Relaxed structures from a DFT study of interstitial Pd in SiC (P63mc)

They can include metastable forms and reference structures, such as a clean host or a free molecule. Learned potentials proposed many of the starting structures, and made any amorphous part.

A periodic cell (C92PdSi92, charge +2), relaxed in r2SCAN:
185
Lattice="1.5389 7.9964 10.0772 10.7724 7.9964 0 -9.2335 10.6619 0" pbc="T T T"
Si 1.536 7.998 0
C 1.103 18.397 1.533
Pd -8.061 11.344 1.696
C 1.589 2.774 1.882
C -0.003 5.342 1.89
C 3.095 5.354 1.887
C -4.613 7.993 1.889
C -1.538 8 1.885
C 1.535 8 1.887
C 4.602 8.007 1.884
C 7.632 8.013 1.88
C -6.038 10.648 1.882
C -3.049 10.66 1.884
C 0.01 10.661 1.884
C 3.08 10.661 1.885
C 6.152 10.662 1.886
C 9.178 10.714 1.882
C -4.58 13.345 1.884
C -1.535 13.31 1.882
C 1.544 13.317 1.885
C 4.626 13.301 1.883
C 7.678 13.347 1.881
C -0.015 15.927 1.881
C 3.095 15.918 1.883
C -3.072 15.998 1.887
Si -1.571 4.503 2.523
Si 1.561 4.522 2.539
Si -3.073 7.114 2.519
Si -0.002 7.122 2.517
Si 3.076 7.128 2.517
Si 6.117 7.11 2.522
Si -4.536 9.754 2.542
Si -1.517 9.773 2.518
Si 1.544 9.775 2.514
Si 4.613 9.778 2.518
Si 7.669 9.779 2.535
Si -3.054 12.432 2.524
Si 0.007 12.432 2.516
Si 3.08 12.429 2.52
Si 6.159 12.43 2.522
Si 4.654 15.045 2.527
Si -4.602 15.123 2.52
Si -1.556 15.07 2.524
Si 1.534 15.073 2.536
Si -0.169 17.67 2.546
Si -6.049 12.5 2.592
Si 10.694 10.156 2.704
Si 3.364 17.513 2.702
C 1.546 4.459 4.419
C -0.002 7.111 4.407
C 3.08 7.113 4.409
C -4.599 9.771 4.424
C -1.532 9.775 4.408
C 1.541 9.775 4.407
C 4.617 9.774 4.411
C 7.694 9.775 4.423
C -6.144 12.446 4.446
C -3.072 12.438 4.415
C 0.002 12.442 4.407
C 3.08 12.44 4.412
C 6.158 12.436 4.414
C 9.225 12.448 4.414
C -4.609 15.105 4.409
C -1.537 15.102 4.414
C 1.544 15.102 4.425
C 4.624 15.095 4.419
C 7.693 15.106 4.409
C -3.078 17.769 4.412
C -0.005 17.765 4.406
C 3.114 17.731 4.489
C 1.523 20.487 4.489
Si -0.007 5.339 5.033
Si -1.543 7.997 5.025
Si 1.537 7.999 5.022
Si 4.619 7.998 5.029
Si -3.061 10.664 5.045
Si 0.004 10.668 5.022
Si 3.077 10.664 5.027
Si 6.149 10.663 5.037
Si -1.533 13.327 5.04
Si 1.54 13.32 5.039
Si 4.62 13.317 5.042
Si 7.686 13.335 5.042
Si -6.139 16.001 5.03
Si -3.072 15.993 5.038
Si 0.001 15.983 5.047
Si 6.162 15.987 5.047
Si -1.545 18.66 5.044
Si 1.536 18.657 5.021
Si 9.195 10.689 5.089
Si -4.593 13.338 5.058
Si 3.085 15.947 5.093
Si 4.651 18.66 5.078
Si 3.097 21.353 5.076
C 1.529 7.991 6.913
C -3.074 10.663 6.928
C -0.002 10.676 6.903
C 3.077 10.668 6.915
C 6.157 10.664 6.922
C -4.608 13.329 6.935
C -1.534 13.33 6.926
C 1.541 13.329 6.925
C 4.618 13.328 6.927
C 7.691 13.327 6.927
C 10.76 13.32 6.91
C -6.141 15.985 6.907
C -3.072 15.992 6.924
C 0.003 15.993 6.928
C 6.153 15.992 6.928
C 9.22 15.988 6.907
C -4.609 18.656 6.915
C -1.535 18.655 6.924
C 1.542 18.66 6.909
C 4.627 18.659 6.945
C 3.085 21.33 6.942
C 3.081 15.98 6.956
C -0.011 21.331 6.951
Si -0.029 8.902 7.496
Si 3.081 8.887 7.503
Si 1.534 11.555 7.538
Si 4.622 11.553 7.543
Si -7.693 16.849 7.497
Si -4.61 16.877 7.54
Si -3.07 19.551 7.542
Si -1.539 11.556 7.552
Si 7.687 11.556 7.57
Si -3.07 14.217 7.559
Si 0.002 14.216 7.558
Si 3.079 14.205 7.571
Si 6.156 14.217 7.559
Si 9.229 14.217 7.55
Si -1.537 16.879 7.557
Si 1.539 16.881 7.56
Si 4.621 16.878 7.57
Si 7.689 16.883 7.552
Si 0.001 19.545 7.555
Si 3.081 19.547 7.559
Si 6.166 19.549 7.568
Si 1.536 22.212 7.562
Si 4.628 22.212 7.563
C 3.073 8.881 9.392
C -1.54 11.557 9.449
C 1.529 11.561 9.439
C 4.632 11.56 9.438
C 9.236 14.218 9.45
C -4.61 16.868 9.439
C 7.68 16.883 9.445
C 10.706 16.915 9.375
C 0.005 19.54 9.446
C 3.08 19.544 9.449
C -3.06 19.554 9.438
C 3.075 24.801 9.375
C -3.075 14.216 9.451
C 0.001 14.22 9.452
C 3.079 14.213 9.461
C 6.158 14.22 9.452
C -1.538 16.88 9.451
C 1.538 16.883 9.45
C 4.612 16.88 9.457
C 6.159 19.545 9.455
C -1.539 22.215 9.459
C 1.535 22.198 9.45
C 4.625 22.206 9.454
Si 1.424 7.929 9.811
Si 3.081 10.716 10.01
Si -4.568 18.634 10.011
Si -0.005 10.674 10.054
Si -1.538 13.333 10.07
Si 1.536 13.338 10.075
Si 4.624 13.338 10.075
Si 7.694 13.33 10.076
Si -3.068 15.986 10.073
Si 0.002 15.995 10.074
Si 6.148 15.996 10.074
Si 9.206 15.996 10.06
Si -1.525 18.653 10.071
Si 1.544 18.657 10.075
Si 4.618 18.657 10.076
Si 7.695 18.658 10.074
Si -3.071 21.327 10.07
Si -0.001 21.313 10.072
Si 3.08 21.317 10.074
Si 6.163 21.316 10.074
Si 1.528 23.964 10.061
Si 4.626 23.978 10.056

A periodic cell (C48PdSi48, charge +2), relaxed in r2SCAN:
97
Lattice="0 0 10.0772 9.2335 5.3309 0 0 10.6619 0" pbc="T T T"
Si 3.072 5.322 0.003
Si 6.146 10.661 0.002
C 4.738 2.736 1.839
C 9.113 5.261 1.786
C 1.528 7.891 1.842
C 7.596 8.04 1.842
C 1.533 2.66 1.899
C 3.07 5.307 1.895
C 6.138 5.354 1.884
C 4.584 7.997 1.887
C 9.218 10.633 1.887
C 3.074 10.663 1.898
C 6.132 10.666 1.894
C 7.706 13.301 1.884
Si 9.019 7.111 2.398
Si 1.437 9.588 2.403
Si 7.64 4.411 2.502
Si 4.63 4.483 2.528
Si 3.077 7.079 2.519
Si 6.108 7.114 2.518
Si 7.669 9.788 2.519
Si 6.198 12.43 2.528
Si 9.216 12.396 2.519
Si 3.316 12.572 2.477
Si 1.526 4.449 2.55
Si 4.617 9.758 2.55
Pd 1.595 0.926 3.31
C 7.674 4.43 4.403
C 1.544 4.461 4.43
C 4.633 4.466 4.417
C 0.013 7.108 4.409
C 3.085 7.113 4.41
C 6.161 7.119 4.409
C 9.212 7.098 4.44
C 1.522 9.761 4.437
C 4.636 9.768 4.429
C 7.702 9.778 4.41
C 6.185 12.441 4.416
C 3.217 12.517 4.505
Si 6.156 5.348 5.042
Si 1.548 7.962 5.047
Si 7.67 8.022 5.045
Si 7.71 13.319 5.043
Si 1.585 2.739 5.116
Si 4.706 2.716 5.094
Si -0.001 5.335 5.051
Si 3.094 5.337 5.052
Si 9.155 5.286 5.112
Si 4.62 7.993 5.05
Si 3.166 10.663 5.114
Si 6.17 10.672 5.051
C 3.084 5.328 6.931
C 6.157 5.34 6.921
C 1.547 7.996 6.922
C 4.615 7.995 6.929
C 7.698 8.003 6.921
C 6.157 10.668 6.931
C 9.232 10.66 6.93
C 7.703 13.323 6.922
C 1.547 2.67 6.963
C 4.65 2.684 6.966
C 9.223 5.324 6.958
C 3.086 10.666 6.962
Si 3.099 3.559 7.576
Si 6.186 3.571 7.567
Si 1.542 6.206 7.552
Si 4.618 6.22 7.563
Si 7.678 6.23 7.555
Si 0.001 8.864 7.556
Si 3.082 8.88 7.566
Si 6.146 8.894 7.551
Si 9.232 8.89 7.566
Si 1.536 11.547 7.564
Si 7.696 11.55 7.563
Si 4.632 11.564 7.576
C 6.183 3.569 9.447
C 1.536 6.195 9.439
C 7.67 6.234 9.432
C 0.001 8.856 9.432
C 6.133 8.894 9.439
C 3.081 3.544 9.471
C 4.606 6.217 9.456
C 3.068 8.88 9.462
C 9.225 8.877 9.462
C 1.512 11.533 9.451
C 7.688 11.541 9.456
C 4.611 11.557 9.47
Si 4.65 2.684 10.039
Si 9.184 5.302 10.013
Si 1.531 7.96 10.033
Si 7.659 8.007 10.032
Si 1.533 2.639 10.054
Si 6.148 5.34 10.072
Si 4.605 7.994 10.073
Si 3.054 10.669 10.054
Si 9.226 10.652 10.073
Si 7.698 13.315 10.072

A periodic cell (C48PdSi48), relaxed in r2SCAN:
97
Lattice="0 0 10.0772 9.2335 5.3309 0 0 10.6619 0" pbc="T T T"
C 4.663 2.692 1.845
C 1.538 7.943 1.845
C 7.647 8.021 1.845
C 1.536 2.682 1.857
C 3.083 5.322 1.88
C 6.157 5.34 1.879
C 9.214 5.32 1.855
C 4.605 7.992 1.879
C 3.09 10.652 1.857
C 6.151 10.67 1.879
C 9.224 10.653 1.879
C 7.704 13.323 1.879
Si 3.15 1.82 2.466
Si 1.536 4.444 2.5
Si 4.627 4.449 2.512
Si 7.688 4.438 2.499
Si 3.076 7.091 2.511
Si 6.14 7.114 2.511
Si 9.157 7.144 2.467
Si 1.532 9.69 2.466
Si 4.616 9.77 2.499
Si 7.679 9.779 2.511
Si 6.167 12.444 2.512
Si 9.231 12.422 2.512
Pd 1.552 0.896 4.079
C 3.285 1.898 4.396
C 7.635 4.408 4.395
C 1.537 4.507 4.395
C 4.637 4.467 4.406
C 3.084 7.078 4.405
C 6.125 7.115 4.405
C 9.024 7.204 4.396
C 1.517 9.544 4.398
C 4.671 9.739 4.395
C 7.672 9.792 4.405
C 6.188 12.443 4.406
C 9.224 12.408 4.405
Si 3.102 5.33 5.026
Si 6.143 5.353 5.026
Si 4.603 7.976 5.026
Si 6.166 10.682 5.026
Si 9.208 10.66 5.026
Si 7.708 13.304 5.026
Si 4.704 2.715 5.057
Si 1.543 2.834 5.11
Si 1.538 7.902 5.055
Si 7.612 8.042 5.055
Si 3.226 10.579 5.111
Si 9.089 15.908 5.104
C 4.642 2.679 6.938
C 3.083 5.324 6.915
C 6.157 5.337 6.915
C 1.539 7.968 6.936
C 4.608 7.994 6.915
C 7.67 8.01 6.936
C 6.153 10.668 6.915
C 9.228 10.655 6.915
C 7.703 13.324 6.915
C 1.539 2.686 6.955
C 9.215 5.32 6.951
C 3.095 10.652 6.955
Si 1.539 0.888 7.539
Si 3.099 3.56 7.562
Si 1.54 6.197 7.556
Si 4.617 6.219 7.55
Si 7.679 6.233 7.56
Si 0.006 8.864 7.56
Si 3.074 8.864 7.562
Si 6.137 8.895 7.556
Si 9.213 8.89 7.562
Si 7.695 11.549 7.55
Si 4.633 11.564 7.562
Si 6.177 14.226 7.557
C 1.538 0.888 9.434
C 3.09 3.554 9.445
C 1.54 6.197 9.441
C 4.617 6.219 9.443
C 7.688 6.229 9.444
C 0.006 8.874 9.444
C 3.073 8.874 9.445
C 6.136 8.896 9.441
C 9.222 8.886 9.445
C 4.624 11.56 9.446
C 7.695 11.55 9.444
C 6.177 14.227 9.441
Si 1.538 2.671 10.057
Si 4.638 2.677 10.053
Si 3.082 5.324 10.072
Si 6.158 5.337 10.071
Si 9.227 5.327 10.055
Si 1.539 7.972 10.053
Si 4.609 7.994 10.071
Si 7.673 8.008 10.053
Si 3.082 10.659 10.057
Si 6.152 10.668 10.072
Si 9.228 10.656 10.072
Si 7.702 13.325 10.071

A periodic cell (C48PdSi48, charge +1, atomic moments summing to 0.6 μB), relaxed in r2SCAN:
97
Lattice="0 0 10.0772 9.2335 5.3309 0 0 10.6619 0" pbc="T T T"
Si 1.503 2.682 0.018
Si 9.226 5.336 0.01
Si 3.075 5.385 0.043
Si 6.165 5.351 0.005
Si 1.542 8.012 0.005
Si 4.618 8.006 0.005
Si 7.68 8.008 0.009
Si 6.173 10.662 0.007
Si 9.225 10.683 0.008
C 0 0.004 1.885
C 1.53 2.677 1.887
C 4.631 2.681 1.859
C 0.003 5.343 1.886
C 6.165 5.344 1.884
C 3.081 5.354 1.906
C 1.546 8.005 1.886
C 4.621 8.002 1.887
C 7.692 8.001 1.887
C 3.085 10.662 1.868
C 6.17 10.658 1.876
C 7.713 13.34 1.87
Si 3.084 1.781 2.463
Si 7.696 4.447 2.514
Si 1.539 4.461 2.51
Si 4.626 4.463 2.5
Si 0.009 7.117 2.513
Si 3.083 7.126 2.529
Si 6.156 7.116 2.52
Si 9.222 7.107 2.504
Si 1.539 9.778 2.503
Si 4.628 9.776 2.502
Si 7.705 9.775 2.515
Si 6.185 12.435 2.47
C 3.088 12.416 4.316
C 6.233 12.412 4.346
C 1.538 4.468 4.401
C 4.638 4.471 4.395
C 0.023 7.111 4.403
C 3.088 7.111 4.418
C 6.16 7.112 4.411
C 9.207 7.097 4.391
C 1.532 9.764 4.394
C 4.642 9.761 4.396
C 7.712 9.768 4.406
C 7.701 15.106 4.409
Si 4.755 13.359 4.899
Si 1.459 2.706 4.956
Si -0.001 5.346 5.036
Si 3.084 5.331 5.034
Si 6.175 5.347 5.036
Si 1.55 7.995 5.033
Si 4.627 7.99 5.038
Si 7.687 8 5.035
Si 3.087 10.6 4.978
Si 0.005 10.66 5.028
Si 6.179 10.652 5.016
Si 7.736 13.332 5.026
Pd 3.203 2.091 6.539
C 5.108 13.192 6.8
C 1.309 2.705 6.943
C 9.21 5.323 6.917
C 3.058 5.412 6.929
C 6.161 5.354 6.926
C 1.55 8.016 6.917
C 4.622 7.989 6.925
C 7.665 7.995 6.921
C 3.081 10.569 6.92
C 6.222 10.613 6.907
C 9.229 10.688 6.925
C 7.779 13.332 6.915
Si 1.451 0.849 7.621
Si 4.628 6.231 7.572
Si 7.693 6.236 7.56
Si 1.508 6.278 7.563
Si 0.037 8.891 7.556
Si 3.088 8.85 7.564
Si 6.151 8.86 7.556
Si 9.124 8.938 7.585
Si 4.75 11.452 7.623
Si 7.715 11.572 7.553
Si 6.294 14.267 7.574
Si 2.769 3.81 7.73
C 6.178 3.582 9.45
C 0.013 8.902 9.446
C 3.083 8.883 9.45
C 6.151 8.892 9.447
C 7.694 11.568 9.446
C 1.536 0.9 9.477
C 3.05 3.607 9.517
C 1.534 6.238 9.456
C 4.62 6.229 9.461
C 7.701 6.236 9.451
C 9.203 8.911 9.466
C 4.635 11.557 9.469
Si 4.632 2.692 10.048
Si 3.084 10.658 10.069
Si 7.71 13.343 10.071

A periodic cell (C48PdSi48, charge +1, atomic moments summing to 0.6 μB), relaxed in r2SCAN:
97
Lattice="0 0 10.0772 9.2335 5.3309 0 0 10.6619 0" pbc="T T T"
Si 4.626 7.988 0.002
Si 9.232 10.674 0.002
Pd 1.272 0.785 1.619
C 8.911 15.695 1.65
C 4.653 2.688 1.878
C 1.61 2.838 1.885
C 3.091 5.345 1.882
C 6.109 5.341 1.888
C 1.555 7.931 1.876
C 4.628 7.992 1.891
C 7.645 8.048 1.881
C 3.233 10.638 1.881
C 6.16 10.664 1.881
C 9.232 10.678 1.892
C 7.667 13.268 1.885
Si 1.555 4.532 2.54
Si 4.601 4.456 2.522
Si 3.113 7.084 2.521
Si 6.147 7.101 2.531
Si 4.684 9.748 2.536
Si 7.682 9.823 2.523
Si 6.152 12.414 2.521
Si 9.217 12.436 2.525
Si 7.562 15.019 2.541
Si 3.186 1.841 2.587
Si 1.727 9.568 2.647
Si 9.162 7.448 2.674
C 3.087 1.786 4.442
C 4.611 4.443 4.413
C 7.675 4.433 4.411
C 1.542 4.469 4.423
C 0 7.114 4.415
C 3.088 7.108 4.413
C 6.158 7.109 4.421
C 4.634 9.767 4.42
C 7.696 9.787 4.416
C 6.15 12.437 4.412
C 9.215 7.156 4.476
C 1.559 9.744 4.462
Si 0 5.343 5.049
Si 3.085 5.338 5.048
Si 6.146 5.331 5.041
Si 9.22 5.328 5.006
Si 4.623 7.995 5.048
Si 6.159 10.668 5.047
Si 7.688 13.321 5.038
Si 1.553 2.698 5.061
Si 4.631 2.676 5.054
Si 1.547 7.964 5.066
Si 7.665 8.026 5.076
Si 3.104 10.661 5.052
C 1.544 2.68 6.932
C 4.627 2.671 6.928
C -0.001 5.335 6.929
C 3.083 5.336 6.927
C 6.146 5.331 6.916
C 9.226 5.327 6.894
C 1.551 7.978 6.927
C 4.62 7.994 6.929
C 7.683 8.015 6.936
C 3.09 10.659 6.925
C 6.159 10.663 6.926
C 7.687 13.318 6.912
Si 1.54 0.888 7.51
Si 3.095 3.564 7.549
Si 7.676 6.231 7.519
Si 0.001 8.858 7.508
Si 4.631 11.559 7.548
Si 6.165 3.559 7.555
Si 1.543 6.209 7.563
Si 4.618 6.221 7.561
Si 3.083 8.877 7.55
Si 6.147 8.893 7.567
Si 9.229 8.895 7.553
Si 7.694 11.549 7.559
C 3.105 3.57 9.437
C 7.651 6.242 9.395
C 0 8.82 9.378
C 3.087 8.87 9.444
C 9.226 8.9 9.446
C 1.545 11.55 9.38
C 7.694 11.545 9.45
C 4.642 11.563 9.436
C 6.167 14.221 9.449
C 1.543 6.212 9.453
C 4.616 6.221 9.451
C 6.154 8.887 9.456
Si 9.124 15.915 9.903
Si 1.551 2.733 10.012
Si 3.138 10.639 10.015
Si 3.084 5.341 10.074
Si 6.145 5.333 10.073
Si 1.542 7.988 10.056
Si 7.694 8 10.062
Si 6.165 10.659 10.072
Si 4.63 13.334 10.067
Si 7.691 13.311 10.07

A periodic cell (C48PdSi48, charge +3, atomic moments summing to 0.8 μB), relaxed in r2SCAN:
97
Lattice="0 0 10.0772 9.2335 5.3309 0 0 10.6619 0" pbc="T T T"
C 0 5.394 1.805
C 3.136 5.375 1.844
C 7.651 7.979 1.837
C 6.027 10.736 1.821
C 9.226 15.916 1.846
C 1.538 2.666 1.868
C 4.595 2.69 1.872
C 6.158 5.345 1.884
C 1.531 7.992 1.881
C 4.603 8.012 1.878
Si 7.54 9.877 1.925
C 3.046 10.67 1.873
C 7.672 13.332 1.874
Si 0.032 1.611 2.447
Si 1.681 4.502 2.44
Si 7.669 4.431 2.516
Si 4.631 4.455 2.513
Si 3.072 7.132 2.512
Si 6.108 7.108 2.529
Si 1.537 9.751 2.514
Si 4.558 9.772 2.507
Si 3.087 12.433 2.524
Si 6.127 12.49 2.507
Si 9.213 12.481 2.52
Pd 8.951 9.029 3.322
C 0.001 1.744 4.434
C 1.548 4.448 4.421
C 4.6 4.45 4.399
C 7.678 4.44 4.404
C 3.068 7.117 4.4
C 6.139 7.107 4.417
C 1.524 9.778 4.402
C 4.596 9.775 4.391
C 3.085 12.432 4.407
C 6.14 12.449 4.391
C 9.224 12.448 4.412
C 7.685 9.77 4.779
Si 4.61 2.678 5.031
Si 6.144 5.323 5.04
Si 1.539 8.006 5.037
Si 4.6 8.006 5.036
Si 3.062 10.658 5.032
Si 6.093 10.693 5.019
Si 7.675 13.332 5.034
Si 1.588 2.631 5.08
Si 3.101 5.365 5.051
Si 9.214 15.947 5.056
Si 0.017 5.424 5.17
Si 7.626 7.926 5.176
C 1.54 2.663 6.936
C 4.611 2.674 6.909
C 3.081 5.339 6.922
C 6.151 5.328 6.919
C 1.54 8.001 6.916
C 4.609 8.002 6.916
C 3.067 10.662 6.91
C 6.151 10.663 6.923
C 7.685 13.33 6.914
C 9.227 15.982 6.929
C 0.021 5.35 7.006
C 7.688 7.963 7.01
Si 3.082 3.563 7.55
Si 6.146 3.555 7.549
Si 4.626 6.228 7.547
Si 3.072 8.892 7.549
Si 4.586 11.569 7.525
Si 7.682 11.569 7.548
Si 9.232 14.201 7.547
Si 0.01 3.547 7.557
Si 1.571 6.244 7.566
Si 7.688 6.181 7.572
Si 6.135 8.885 7.55
Si 1.533 11.54 7.552
C 1.523 0.889 9.444
C 0.004 3.558 9.44
C 3.072 3.57 9.442
C 6.148 3.56 9.444
C 1.564 6.241 9.446
C 4.628 6.233 9.435
C 3.072 8.895 9.444
C 6.141 8.899 9.443
C 4.573 11.579 9.414
C 7.676 11.56 9.44
C 9.229 14.201 9.435
C 7.692 6.195 9.457
Si 1.541 2.666 10.041
Si 3.101 5.349 10.038
Si 0.021 5.352 9.965
Si 7.695 7.981 9.968
Si 6.09 10.701 9.965
Si 9.232 15.964 10.04
Si 4.604 2.686 10.059
Si 6.145 5.33 10.073
Si 1.538 8.008 10.07
Si 4.6 8 10.064
Si 3.056 10.666 10.06
Si 7.683 13.341 10.063

A periodic cell (C48PdSi48), relaxed in r2SCAN:
97
Lattice="0 0 10.0772 9.2335 5.3309 0 0 10.6619 0" pbc="T T T"
Si 0.013 5.337 -0.001
Si 6.177 5.323 0.001
Si 7.711 7.989 0.009
C 4.606 2.7 1.835
C 7.765 13.366 1.829
C 0.022 0.016 1.877
C 1.529 2.687 1.858
C 0.011 5.339 1.886
C 3.079 5.336 1.877
C 6.178 5.326 1.886
C 1.559 8.001 1.883
C 4.63 7.954 1.861
C 7.706 7.995 1.891
C 3.085 10.658 1.869
C 6.18 10.682 1.88
Si 0.015 1.786 2.513
Si 3.053 1.806 2.478
Si 1.544 4.451 2.514
Si 4.62 4.46 2.504
Si 0.019 7.116 2.509
Si 3.084 7.101 2.517
Si 6.172 7.095 2.517
Si 4.624 9.71 2.473
Si 1.549 9.778 2.502
Si 7.704 9.778 2.505
Si 6.212 12.568 2.452
Si 7.726 15.118 2.521
Pd 4.882 11.496 4.194
C 6.246 12.942 4.277
C 0.033 1.78 4.406
C 2.984 1.852 4.384
C 1.538 4.458 4.408
C 7.759 4.503 4.415
C 4.588 4.575 4.396
C 0.022 7.11 4.406
C 3.059 7.093 4.41
C 6.183 7.086 4.413
C 4.563 9.528 4.41
C 7.794 9.7 4.404
C 1.514 9.757 4.398
Si 0.025 0.03 5.035
Si 1.525 2.701 5.04
Si 0.029 5.346 5.037
Si 6.194 5.334 5.026
Si 3.047 5.359 5.035
Si 7.734 7.938 5.037
Si 1.552 7.989 5.03
Si 7.771 13.393 5.044
Si 4.634 2.893 5.075
Si 4.615 7.878 5.069
Si 2.976 10.615 5.091
Si 6.29 10.274 5.205
C 1.546 2.671 6.926
C 4.635 2.692 6.936
C 0.019 5.331 6.921
C 3.083 5.33 6.923
C 6.178 5.324 6.919
C 1.56 7.994 6.918
C 7.713 7.98 6.928
C 0.025 10.667 6.922
C 3.083 10.652 6.945
C 7.728 13.33 6.931
C 4.633 7.96 6.951
C 6.2 10.609 7.003
Si 4.638 11.552 7.532
Si 1.549 0.899 7.565
Si 0.011 3.555 7.558
Si 3.08 3.561 7.558
Si 1.555 6.221 7.559
Si 4.632 6.19 7.566
Si 7.717 6.207 7.56
Si 6.174 8.831 7.608
Si 0.032 8.892 7.553
Si 3.097 8.866 7.564
Si 7.732 11.554 7.564
Si 6.19 14.219 7.558
C 1.556 0.899 9.449
C 0.003 3.562 9.446
C 3.08 3.562 9.437
C 1.553 6.224 9.45
C 4.634 6.197 9.45
C 0.039 8.9 9.435
C 4.635 11.555 9.431
C 7.719 11.559 9.448
C 6.182 14.217 9.443
C 7.713 6.217 9.451
C 3.101 8.879 9.451
C 6.17 8.867 9.479
Si 4.623 2.679 10.047
Si 7.736 13.343 10.046
Si 1.543 2.678 10.061
Si 3.086 5.329 10.073
Si 1.559 8 10.074
Si 4.63 7.97 10.069
Si 0.022 10.668 10.072
Si 3.095 10.663 10.062
Si 6.176 10.667 10.07

A periodic cell (C48PdSi48, charge +3, net moment 1 μB), relaxed in HSE06:
97
Lattice="0 0 10.0772 9.2335 5.3309 0 0 10.6619 0" pbc="T T T"
Si 3.078 5.335 0.002
Si 6.151 10.673 0.001
C 4.745 2.749 1.838
C 1.534 7.865 1.838
C 7.57 8.072 1.838
C 1.534 2.665 1.91
C 3.079 5.31 1.896
C 9.184 5.312 1.856
C 6.164 5.363 1.891
C 4.583 8.012 1.893
C 9.223 10.637 1.893
C 3.069 10.673 1.91
C 6.132 10.687 1.896
C 7.719 13.332 1.892
Si 8.996 7.209 2.412
Si 1.5 9.531 2.414
Si 3.323 1.926 2.462
Si 7.662 4.432 2.541
Si 4.643 4.495 2.531
Si 3.091 7.073 2.526
Si 6.1 7.124 2.526
Si 7.662 9.816 2.525
Si 6.206 12.449 2.531
Si 9.212 12.397 2.526
Si 1.535 4.465 2.561
Si 4.627 9.771 2.561
Pd 1.552 0.907 3.233
C 0.008 1.782 4.425
C 7.679 4.442 4.425
C 1.544 4.473 4.437
C 4.624 4.462 4.418
C 0.007 7.119 4.415
C 3.084 7.123 4.415
C 6.16 7.121 4.415
C 1.539 9.792 4.423
C 4.638 9.776 4.436
C 7.702 9.785 4.415
C 6.169 12.449 4.418
C 3.138 1.82 4.46
Si 4.679 2.71 5.077
Si 1.563 2.755 5.122
Si 3.092 5.348 5.06
Si 9.163 5.299 5.123
Si 6.152 5.351 5.056
Si 1.544 7.965 5.052
Si 4.621 8 5.059
Si 7.662 8.031 5.051
Si 3.16 10.651 5.121
Si 6.171 10.679 5.06
Si 9.231 10.677 5.06
Si 7.702 13.328 5.056
C 4.63 2.682 6.949
C 3.087 5.34 6.937
C 6.158 5.347 6.932
C 1.545 8.012 6.926
C 4.616 8.004 6.936
C 7.704 8.007 6.926
C 6.16 10.678 6.936
C 9.232 10.671 6.936
C 7.702 13.334 6.932
C 1.546 2.68 6.965
C 9.23 5.337 6.964
C 3.086 10.673 6.965
Si 1.541 0.898 7.567
Si 3.094 3.571 7.578
Si 6.177 3.575 7.561
Si 1.543 6.216 7.553
Si 4.62 6.23 7.572
Si 7.683 6.234 7.567
Si 0 8.88 7.567
Si 3.085 8.888 7.572
Si 6.148 8.903 7.552
Si 9.232 8.902 7.572
Si 4.633 11.568 7.577
Si 7.698 11.56 7.572
C 6.181 3.577 9.445
C 1.539 6.205 9.439
C 6.136 8.905 9.439
C 1.53 0.892 9.456
C 3.083 3.557 9.473
C 4.614 6.229 9.465
C 7.688 6.239 9.455
C 0.006 8.882 9.455
C 3.071 8.894 9.468
C 9.23 8.888 9.468
C 4.615 11.566 9.472
C 7.694 11.556 9.465
Si 4.651 2.694 10.032
Si 9.221 5.332 10.032
Si 1.537 7.968 10.026
Si 7.661 8.022 10.026
Si 1.539 2.657 10.052
Si 6.154 5.347 10.075
Si 4.61 8.005 10.075
Si 3.064 10.679 10.052
Si 9.231 10.664 10.075
Si 7.7 13.331 10.075

A periodic cell (C48PdSi48, charge +2), relaxed in HSE06:
97
Lattice="0 0 10.0772 9.2335 5.3309 0 0 10.6619 0" pbc="T T T"
Si 3.087 5.331 0.004
Si 6.17 5.338 0
Si 1.545 7.979 0.004
Si 4.627 7.987 0.015
Si 7.684 8.007 0.004
Si 0.007 10.663 0
Si 6.162 10.666 0.004
Si 9.232 10.673 0.015
Si 7.709 13.332 0
C 4.703 13.375 1.788
C 1.552 2.684 1.864
C 0.003 5.337 1.899
C 3.089 5.33 1.895
C 6.174 5.344 1.886
C 1.553 7.976 1.881
C 4.626 7.992 1.899
C 7.686 8.015 1.881
C 0.008 10.664 1.898
C 3.103 10.66 1.862
C 6.163 10.668 1.895
C 7.717 13.333 1.886
Si 3.181 12.495 2.316
Si 1.542 4.454 2.502
Si 4.64 4.456 2.495
Si 0.008 7.11 2.516
Si 3.089 7.102 2.52
Si 6.163 7.111 2.516
Si 9.209 7.13 2.474
Si 1.549 9.738 2.474
Si 4.63 9.767 2.502
Si 7.698 9.783 2.52
Si 6.181 12.448 2.494
Si 7.698 15.104 2.506
C 3.44 12.641 4.171
Pd 1.849 1.068 4.325
C 1.522 4.527 4.41
C 4.628 4.48 4.403
C 3.081 7.106 4.42
C 6.162 7.097 4.412
C 9.123 7.13 4.407
C 1.51 9.663 4.406
C 4.684 9.714 4.409
C 7.698 9.773 4.421
C 6.196 12.424 4.403
C 9.227 12.446 4.412
C 7.659 15.081 4.405
Si 6.158 5.347 5.048
Si 7.711 13.318 5.048
Si 3.091 5.344 5.052
Si 1.527 7.925 5.075
Si 4.637 7.936 5.051
Si 7.629 8.02 5.076
Si 6.177 10.662 5.052
Si 9.193 10.708 5.051
Si 4.77 13.413 5.09
Si 9.112 15.922 5.112
Si 1.244 2.953 5.23
Si 3.183 10.263 5.228
C 3.082 5.333 6.929
C 6.16 5.335 6.926
C 1.54 7.981 6.948
C 4.618 7.985 6.935
C 7.684 8.001 6.949
C 6.162 10.66 6.929
C 9.226 10.665 6.935
C 4.629 13.332 6.942
C 7.703 13.325 6.926
C 1.51 2.7 7.009
C 3.096 10.616 7.008
C 9.22 15.982 6.954
Si 3.093 3.574 7.571
Si 1.539 6.205 7.577
Si 4.624 6.212 7.573
Si 7.684 6.227 7.584
Si 3.083 8.829 7.622
Si 0.003 8.867 7.584
Si 6.145 8.887 7.577
Si 9.19 8.914 7.623
Si 1.532 11.543 7.565
Si 4.644 11.549 7.571
Si 7.694 11.556 7.573
Si 6.183 14.229 7.564
C 3.094 3.56 9.448
C 4.632 11.557 9.448
C 6.196 14.236 9.43
C 1.544 6.208 9.46
C 4.627 6.217 9.46
C 7.705 6.231 9.465
C 0.017 8.884 9.465
C 3.087 8.862 9.482
C 6.151 8.891 9.46
C 9.221 8.9 9.483
C 1.547 11.553 9.45
C 7.699 11.556 9.46
Si 4.663 13.351 10.016
Si 1.54 2.68 10.052
Si 3.093 10.652 10.052
